Relaxed crystal structures

Pb2AlOsO6 (Fm-3m), relaxed in r2SCAN:
{"group": "Fm-3m", "cell": {"a": 7.784}, "sites": [["Os", "4a", 0, 0, 0], ["Al", "4b", 0.5, 0.5, 0.5], ["Pb", "8c", 0.25, 0.25, 0.25], ["O", "24e", 0.2527, 0, 0]]}

Pb2TiReO6 (C2/m), relaxed in r2SCAN:
{"group": "C2/m", "cell": {"a": 9.72, "b": 5.603, "c": 5.623, "beta": 125.4}, "sites": [["Pb", "4i", 0.2505, 0, 0.7485], ["Ti", "2a", 0, 0, 0], ["Re", "2d", 0, 0.5, 0.5], ["O", "4i", 0.248, 0, 0.2148], ["O", "8j", 0.0174, 0.2488, 0.2654]]}

Pb2TiReO6 (C2/m), relaxed in HSE06:
{"group": "C2/m", "cell": {"a": 9.697, "b": 5.59, "c": 5.609, "beta": 125.41}, "sites": [["Pb", "4i", 0.2507, 0, 0.7485], ["Ti", "2a", 0, 0, 0], ["Re", "2d", 0, 0.5, 0.5], ["O", "4i", 0.247, 0, 0.2153], ["O", "8j", 0.0167, 0.2478, 0.2635]]}

Pb2HfReO6 (C2/m), relaxed in r2SCAN:
{"group": "C2/m", "cell": {"a": 9.935, "b": 5.726, "c": 5.775, "beta": 125.55}, "sites": [["Pb", "4i", 0.25, 0, 0.7402], ["Hf", "2a", 0, 0, 0], ["Re", "2d", 0, 0.5, 0.5], ["O", "4i", 0.2535, 0, 0.1977], ["O", "8j", 0.0324, 0.2544, 0.2858]]}

Pb2MgIrO6 (C2/m), relaxed in r2SCAN:
{"group": "C2/m", "cell": {"a": 9.631, "b": 5.612, "c": 5.669, "beta": 125.49}, "sites": [["Pb", "4i", 0.2492, 0, 0.7365], ["Mg", "2a", 0, 0, 0], ["Ir", "2d", 0, 0.5, 0.5], ["O", "4i", 0.2604, 0, 0.1923], ["O", "8j", 0.0405, 0.2575, 0.3022]]}

CaPb2IrO6 (P21/c), relaxed in r2SCAN:
{"group": "P2_1/n", "cell": {"a": 5.918, "b": 5.779, "c": 8.166, "beta": 92.99}, "sites": [["Ca", "2c", 0, 0.5, 0], ["Ir", "2b", 0.5, 0, 0], ["Pb", "4e", 0.9719, 0.0157, 0.2552], ["O", "4e", 0.0891, 0.4849, 0.2789], ["O", "4e", 0.7165, 0.2425, 0.0625], ["O", "4e", 0.2678, 0.2283, 0.9422]]}

Pb2RhOsO6 (C2/m), relaxed in r2SCAN:
{"group": "C2/m", "cell": {"a": 9.696, "b": 5.566, "c": 5.72, "beta": 125.7}, "sites": [["Pb", "4i", 0.2503, 0, 0.7385], ["Rh", "2a", 0, 0, 0], ["Os", "2d", 0, 0.5, 0.5], ["O", "4i", 0.2576, 0, 0.1844], ["O", "8j", 0.0467, 0.2519, 0.3062]]}

Pb2ScOsO6 (Ima2), relaxed in r2SCAN:
{"group": "Ima2", "cell": {"a": 7.406, "b": 10.567, "c": 7.435}, "sites": [["Pb", "4a", 0, 0, 0], ["Pb", "4b", 0.25, 0.2266, 0.2822], ["Sc", "4a", 0, 0, 0.5202], ["Os", "4b", 0.25, 0.75, 0.2701], ["O", "4b", 0.25, 0.0798, 0.501], ["O", "4b", 0.25, 0.6992, 0.5201], ["O", "8c", 0.0638, 0.6304, 0.8084], ["O", "8c", 0.0674, 0.6235, 0.234]]}

Pb2ScOsO6 (R3), relaxed in r2SCAN:
{"group": "R3", "cell": {"a": 5.33, "c": 20.511}, "sites": [["Sc", "3a", 0, 0, 0.3333], ["Os", "3a", 0, 0, 0.6663], ["Pb", "3a", 0, 0, 0.109], ["Pb", "3a", 0, 0, 0.8903], ["O", "9b", 0.3719, 0.0191, 0.0535], ["O", "9b", 0.6464, 0.0184, 0.9461]]}

Pb2ScOsO6 (C2/m), relaxed in HSE06:
{"group": "C2/m", "cell": {"a": 9.789, "b": 5.672, "c": 5.711, "beta": 125.36}, "sites": [["Pb", "4i", 0.2486, 0, 0.7385], ["Sc", "2a", 0, 0, 0], ["Os", "2d", 0, 0.5, 0.5], ["O", "4i", 0.2591, 0, 0.2064], ["O", "8j", 0.031, 0.2579, 0.2912]]}

Pb2ScOsO6 (R3), relaxed in HSE06:
{"group": "R3", "cell": {"a": 5.31, "c": 23.204}, "sites": [["Sc", "3a", 0, 0, 0.3333], ["Os", "3a", 0, 0, 0.6666], ["Pb", "3a", 0, 0, 0.0962], ["Pb", "3a", 0, 0, 0.9036], ["O", "9b", 0.3708, 0.0196, 0.0471], ["O", "9b", 0.6486, 0.0195, 0.9528]]}
